Relaxed structures from a DFT study of interstitial H in amorphous In-Ga-Zn oxide (In:Ga:Zn = 5:1:3)

They can include metastable forms and reference structures, such as a clean host or a free molecule. Learned potentials proposed many of the starting structures, and made any amorphous part.

A periodic cell (Ga8HIn40O96Zn24, charge -1), relaxed in r2SCAN:
169
Lattice="12.8931 0 0 0 12.8931 0 0 0 12.8931" pbc="T T T"
In 9.738 8.385 0.041
In 1.009 10.5 0.091
In 5.713 10.251 0.17
O 11.477 1.392 0.32
Zn 2.737 5.536 0.309
In 6.367 6.81 0.388
O 8.801 12.52 0.591
Zn 0.206 4.004 0.669
O 4.234 6.878 0.749
O 0.26 8.707 0.732
O 4.743 12.009 0.677
O 1.329 2.419 0.775
O 1.968 12.248 0.789
O 5.927 1.972 1.002
Zn 7.924 1.372 1.124
In 3.36 2.381 1.199
O 8.268 7.19 1.158
O 9.358 2.763 1.266
O 6.964 4.774 1.257
O 1.056 5.617 1.298
In 9.167 4.933 1.365
O 7.259 10.112 1.558
Zn 1.033 7.394 1.898
O 4.57 9.609 1.862
O 10.025 9.298 2.011
O 10.602 6.303 2.063
Zn 11.937 9.312 2.234
In 8.919 11.201 2.23
In 11.027 1.755 2.391
Ga 4.217 7.851 2.383
In 3.658 11.89 2.394
O 12.197 3.644 2.49
O 3.737 1.044 2.796
O 2.653 3.631 2.828
O 7.311 0.915 2.988
Zn 5.537 1.656 3.028
O 2.498 7.912 2.982
In 0.144 11.788 2.971
O 5.495 6.67 3.061
O 10.253 12.619 3.092
O 12.884 0.955 3.223
In 9.133 7.519 3.163
In 6.643 4.954 3.327
In 12.117 5.633 3.298
O 12.53 7.82 3.388
In 6.217 9.908 3.394
In 0.949 2.784 3.545
O 8.668 5.29 3.529
O 5.389 3.432 3.945
O 2.267 11.331 3.919
O 10.035 2.352 4.136
O 5.125 11.659 4.066
Ga 8.382 1.585 4.244
Zn 3.624 4.355 4.212
O 8.086 10.905 4.199
O 7.346 8.222 4.306
O 4.621 8.79 4.311
Zn 2.805 9.48 4.343
O 0.955 5.397 4.548
Zn 2.11 6.883 4.618
O 11.84 10.763 4.582
Ga 5.494 7.255 4.949
O 10.079 8.192 5.005
In 9.488 4.155 5.205
O 11.232 5.244 5.209
O 3.813 6.119 5.231
In 10.123 12.127 5.152
O 7.714 2.993 5.307
In 12.206 8.57 5.324
Zn 6.599 12.221 5.319
O 6.504 5.644 5.436
H 12.296 10.896 5.446
O 1.493 8.531 5.491
O 8.302 0.336 5.642
In 3.492 12.171 5.562
O 0.76 2.912 5.71
In 8.327 9.412 5.791
O 3.663 3.581 6.134
In 5.866 3.648 6.103
O 5.084 0.438 6.257
O 11.577 0.101 6.37
Zn 10.151 6.817 6.442
In 0.161 5.2 6.498
Zn 2.435 2.192 6.608
O 3.586 10.313 6.599
O 2.083 0.322 6.705
In 12.048 2.083 6.726
O 5.695 7.971 6.734
O 6.712 10.739 6.748
O 9.504 10.881 6.78
O 10.039 2.732 6.944
Ga 3.565 5.325 6.919
O 12.551 10.014 6.9
Zn 8.291 1.775 7.01
O 8.994 5.356 6.981
O 12.036 7.106 7.014
In 7.17 6.491 7.29
In 1.702 9.493 7.309
Ga 5.231 9.689 7.254
O 8.641 8.083 7.433
O 1.966 5.778 7.593
Zn 12.708 12.02 7.618
O 6.444 2.422 7.698
O 5.228 5.137 7.728
Ga 5.06 1.162 7.941
Zn 10.86 10.169 7.922
O 12.24 4.012 8.037
Zn 8.055 11.742 8.003
In 10.033 4.127 8.524
O 8.65 0.69 8.62
O 12.8 1.247 8.563
O 3.439 1.827 8.614
O 1.362 11.237 8.596
Zn 11.704 7.299 8.93
In 2.001 0.309 9.011
O 2.208 8.404 8.961
O 5.075 9.786 9.116
O 11.387 11.645 9.146
O 5.981 0.32 9.276
In 10.676 0.672 9.307
O 6.958 6.862 9.344
O 10.778 8.925 9.373
O 8.093 4.021 9.471
In 8.688 8.666 9.473
O 8.102 10.645 9.609
O 10.361 5.855 9.721
In 2.072 6.333 9.73
In 7.22 2.071 9.783
In 5.498 5.176 9.795
In 0.141 3.157 9.906
Zn 5.373 11.526 9.935
O 10.8 2.678 10.035
O 2.022 4.195 10.044
Zn 5.495 8.131 9.999
O 0 6.58 10.245
O 4.14 6.682 10.195
In 2.326 10.074 10.156
O 3.357 11.959 10.272
O 5.383 3.203 10.472
In 8.414 5.728 10.731
Zn 11.576 10.434 10.7
O 1.385 1.514 10.763
In 3.299 2.74 10.792
O 0.395 9.512 11.077
O 9.837 0.363 11.188
Ga 11.361 5.596 11.344
O 8.579 7.756 11.315
In 8.48 11.661 11.42
O 6.406 11.783 11.647
O 6.526 5.46 11.662
O 7.721 2.207 11.842
O 12.353 4.098 11.761
Ga 0.247 7.774 11.818
O 1.983 7.014 11.891
In 9.937 2.512 12.026
O 5.669 8.476 11.972
Zn 3.641 8.032 12.128
O 10.069 10.351 12.06
O 3.874 1.294 12.197
O 9.706 4.766 12.173
O 2.985 9.921 12.156
O 12.53 11.907 12.168
Zn 3.312 12.275 12.185
O 11.394 7.214 12.261
Zn 5.699 0.524 12.593
In 0.592 0.833 12.649
In 6.076 3.587 12.575
O 3.857 3.996 12.76
Zn 10.745 12.434 12.79

A periodic cell (Ga8HIn40O96Zn24, charge -1), relaxed in HSE06:
169
Lattice="12.8931 0 0 0 12.8931 0 0 0 12.8931" pbc="T T T"
In 9.719 8.378 0.019
In 0.933 10.536 0.145
Zn 2.787 5.55 0.248
In 5.764 10.247 0.192
O 11.473 1.429 0.318
In 6.364 6.81 0.326
O 8.818 12.509 0.603
O 1.315 2.451 0.705
Zn 0.205 4.035 0.667
O 4.716 11.958 0.674
O 4.26 6.879 0.755
O 0.277 8.699 0.755
O 1.934 12.282 0.791
O 6.006 1.945 0.948
Zn 7.965 1.374 1.12
O 8.24 7.209 1.136
In 3.303 2.399 1.191
O 6.955 4.792 1.249
O 1.113 5.629 1.218
O 9.375 2.793 1.256
In 9.146 4.948 1.358
O 7.275 10.134 1.581
O 4.62 9.551 1.849
Zn 1.039 7.362 1.913
O 10.016 9.292 1.993
O 10.572 6.309 2.081
Zn 11.92 9.263 2.236
In 8.932 11.205 2.244
In 11.033 1.792 2.386
Ga 4.23 7.826 2.405
In 3.661 11.934 2.401
O 12.198 3.69 2.504
O 3.789 1.073 2.73
O 2.619 3.594 2.868
O 7.337 0.933 2.987
Zn 5.577 1.699 2.97
O 2.508 7.89 2.992
In 0.124 11.828 2.971
O 5.454 6.635 3.115
In 9.111 7.536 3.147
O 10.266 12.621 3.1
O 12.881 0.998 3.206
In 6.647 4.974 3.322
In 12.051 5.647 3.351
O 12.536 7.799 3.407
In 6.216 9.898 3.397
O 8.661 5.289 3.527
In 0.901 2.835 3.603
O 5.418 3.445 3.938
O 2.297 11.344 3.913
O 10.031 2.38 4.119
O 5.125 11.651 4.054
Zn 3.646 4.324 4.214
O 8.086 10.905 4.193
Ga 8.397 1.588 4.25
O 7.368 8.233 4.279
O 4.624 8.785 4.318
Zn 2.799 9.475 4.317
O 0.908 5.403 4.57
Zn 2.094 6.873 4.636
O 11.862 10.763 4.575
Ga 5.445 7.228 4.975
O 10.097 8.189 4.992
In 9.467 4.159 5.213
O 11.211 5.23 5.241
In 10.145 12.133 5.152
O 7.72 2.984 5.322
O 3.787 6.096 5.255
In 12.219 8.572 5.335
Zn 6.617 12.205 5.312
O 6.506 5.642 5.442
H 12.313 10.889 5.439
O 1.502 8.54 5.501
O 8.327 0.334 5.634
In 3.514 12.141 5.581
O 0.748 2.906 5.742
In 8.343 9.41 5.768
O 3.68 3.552 6.133
In 5.882 3.649 6.105
O 11.603 0.113 6.334
O 5.096 0.391 6.287
Zn 10.152 6.819 6.433
In 0.153 5.202 6.527
Zn 2.438 2.174 6.608
O 3.603 10.304 6.621
O 2.113 0.304 6.711
O 5.694 7.957 6.728
O 6.736 10.717 6.729
In 12.039 2.083 6.753
O 9.525 10.872 6.751
O 10.047 2.743 6.945
Ga 3.563 5.285 6.932
O 12.57 10.017 6.889
Zn 8.302 1.767 7.01
O 8.995 5.362 6.982
O 12.039 7.103 7.017
In 7.179 6.497 7.279
In 1.721 9.507 7.313
Ga 5.258 9.679 7.254
O 8.629 8.094 7.419
O 1.968 5.742 7.612
Zn 12.699 12.042 7.624
O 6.445 2.407 7.694
O 5.237 5.099 7.706
Zn 10.877 10.164 7.906
Ga 5.073 1.148 7.954
Zn 8.089 11.722 7.992
O 12.244 4.009 8.057
In 10.036 4.125 8.525
O 8.662 0.687 8.617
O 12.777 1.232 8.565
O 3.447 1.806 8.626
O 1.349 11.247 8.598
Zn 11.712 7.297 8.943
In 2.016 0.298 9.014
O 2.187 8.434 8.98
O 5.152 9.77 9.104
O 11.367 11.646 9.138
O 5.981 0.326 9.307
In 10.67 0.668 9.333
O 6.962 6.841 9.325
O 10.757 8.914 9.348
O 8.097 4.023 9.449
In 8.674 8.669 9.458
O 8.137 10.648 9.607
O 10.37 5.843 9.721
In 2.082 6.335 9.739
In 7.232 2.068 9.778
In 5.531 5.135 9.759
In 0.141 3.16 9.924
Zn 5.366 11.514 9.943
O 10.801 2.671 10.035
Zn 5.434 8.089 9.987
O 2.015 4.185 10.089
O 4.148 6.604 10.091
In 2.225 10.087 10.189
O 0.014 6.593 10.266
O 3.343 11.925 10.268
O 5.385 3.189 10.474
O 1.374 1.499 10.742
In 8.415 5.724 10.707
Zn 11.521 10.421 10.69
In 3.304 2.724 10.794
O 0.337 9.529 11.111
O 9.82 0.361 11.192
Ga 11.354 5.613 11.349
O 8.572 7.746 11.288
In 8.483 11.658 11.418
O 6.533 5.446 11.639
O 6.418 11.762 11.665
O 7.773 2.263 11.8
O 12.322 4.104 11.756
Ga 0.258 7.784 11.835
O 2.025 7.077 11.86
In 9.947 2.552 12.018
O 5.622 8.493 11.966
O 10.03 10.325 12.046
O 3.845 1.282 12.207
O 9.694 4.799 12.174
O 2.88 9.982 12.185
O 12.5 11.934 12.186
Zn 3.282 12.242 12.191
O 11.394 7.226 12.268
Zn 3.605 8.154 12.263
Zn 5.653 0.495 12.602
In 0.581 0.847 12.637
In 6.099 3.578 12.563
O 3.893 3.975 12.777
Zn 10.731 12.479 12.802

A periodic cell (Ga8In40O96Zn24), relaxed in r2SCAN:
168
Lattice="12.8931 0 0 0 12.8931 0 0 0 12.8931" pbc="T T T"
In 9.691 8.441 0.054
In 5.68 10.307 0.25
O 11.439 1.461 0.327
Zn 2.838 5.54 0.334
In 0.949 10.595 0.259
In 6.32 6.833 0.38
O 8.804 12.567 0.549
O 1.348 2.522 0.676
Zn 0.243 4.14 0.705
O 4.53 11.998 0.698
O 4.22 6.935 0.792
O 0.123 8.854 0.917
O 5.864 1.933 0.98
Zn 7.943 1.427 1.107
O 1.167 5.712 1.234
O 8.183 7.243 1.176
In 3.34 2.359 1.266
O 6.952 4.783 1.271
O 9.383 2.821 1.353
In 9.14 4.973 1.393
O 7.193 10.208 1.627
O 1.504 11.824 1.828
Zn 1.009 7.448 1.911
O 4.527 9.628 1.929
O 9.905 9.348 1.982
O 10.527 6.407 2.073
In 8.879 11.286 2.19
In 11.102 1.88 2.407
Zn 11.767 9.227 2.421
O 12.189 3.802 2.47
Ga 4.204 7.854 2.467
In 3.564 11.819 2.527
O 3.772 0.996 2.823
O 2.7 3.671 2.84
O 7.39 0.953 2.979
O 2.478 7.923 3.04
Zn 5.588 1.578 3.058
O 5.444 6.608 3.117
O 10.048 12.852 3.136
In 9.043 7.569 3.162
O 0.064 1.245 3.328
In 6.656 4.921 3.337
In 11.946 5.703 3.399
O 12.559 7.724 3.456
In 6.22 9.918 3.466
O 8.679 5.267 3.561
In 0.931 3.149 3.694
In 0.414 12.15 3.759
O 11.918 10.546 3.916
O 5.436 3.373 3.96
O 5.202 11.674 4.149
Ga 8.65 1.38 4.203
Zn 3.73 4.358 4.214
O 8.251 10.825 4.197
O 10.264 2.348 4.316
O 7.313 8.206 4.323
O 2.334 11.32 4.314
O 4.641 8.762 4.353
O 0.899 5.305 4.547
Zn 2.837 9.42 4.501
Zn 2.063 6.806 4.608
Ga 5.486 7.197 4.987
O 10.089 8.185 4.989
In 10.227 11.78 4.976
O 7.782 2.819 5.299
In 9.433 4.117 5.261
O 11.191 5.21 5.296
O 3.795 6.102 5.263
In 12.231 8.688 5.291
Zn 6.703 12.228 5.4
O 6.523 5.576 5.455
O 1.509 8.44 5.561
O 8.471 0.213 5.661
O 12 12.716 5.673
O 0.686 2.963 5.842
In 8.338 9.337 5.825
In 3.65 12.137 5.762
O 3.693 3.56 6.135
In 5.925 3.562 6.099
In 11.887 1.834 6.279
O 5.217 0.396 6.428
Zn 10.185 6.791 6.436
Zn 2.404 2.246 6.617
In 0.151 5.189 6.571
O 2.16 0.371 6.704
O 3.648 10.241 6.699
O 6.79 10.677 6.743
O 9.615 10.793 6.75
O 5.73 7.909 6.755
O 12.549 10.031 6.842
Zn 8.307 1.705 6.992
O 10.103 2.638 7.031
Ga 3.589 5.292 6.95
O 9.009 5.314 7.024
O 12.048 7.136 7.017
In 7.181 6.42 7.33
In 1.695 9.482 7.328
Ga 5.311 9.627 7.298
O 8.651 8.028 7.455
Zn 12.633 11.983 7.469
O 1.992 5.74 7.648
O 5.258 5.089 7.745
O 6.482 2.426 7.756
Zn 10.923 10.046 7.93
Zn 8.224 11.699 7.972
Ga 5.074 1.214 8.074
O 12.573 1.027 8.169
O 12.227 4.256 8.232
O 1.285 11.247 8.55
O 8.657 0.658 8.63
In 10.085 4.112 8.565
O 3.417 1.869 8.669
In 1.926 0.331 8.899
Zn 11.691 7.221 8.931
O 2.157 8.461 9.036
O 5.24 9.762 9.141
O 11.31 11.611 9.101
In 10.716 0.713 9.277
O 6.957 6.844 9.374
O 10.743 8.858 9.404
O 5.935 0.407 9.471
O 8.155 3.993 9.529
In 8.636 8.658 9.48
O 8.11 10.666 9.618
In 7.279 2.073 9.839
In 5.466 5.141 9.813
O 10.327 5.886 9.784
In 2.071 6.414 9.779
Zn 5.441 11.509 9.907
In 0.134 3.422 9.969
O 10.886 2.692 10.09
Zn 5.448 8.1 10.05
O 3.332 11.941 10.119
O 2.056 4.3 10.219
O 4.134 6.657 10.177
In 2.116 10.155 10.192
O 12.884 6.623 10.325
O 1.206 1.606 10.545
O 5.382 3.172 10.524
Zn 11.452 10.386 10.634
In 8.383 5.749 10.748
In 3.279 2.731 10.804
O 9.86 0.4 11.161
O 0.274 9.611 11.188
Ga 11.309 5.678 11.412
O 8.514 7.804 11.354
In 8.462 11.732 11.401
O 6.492 5.474 11.676
O 6.363 11.795 11.718
O 7.779 2.262 11.915
O 12.296 4.181 11.85
O 1.98 7.254 11.92
Ga 0.201 7.86 11.864
In 9.957 2.591 12.045
O 5.549 8.554 12.014
Zn 3.369 12.175 12.019
O 10.082 10.439 12.081
O 3.616 1.207 12.228
O 9.671 4.828 12.219
O 2.835 10.172 12.21
O 11.372 7.29 12.33
Zn 3.582 8.222 12.276
O 12.671 12.077 12.274
In 0.501 1.079 12.498
In 6.081 3.593 12.605
Zn 5.577 0.494 12.654
Zn 10.768 12.477 12.738
O 3.894 3.958 12.807
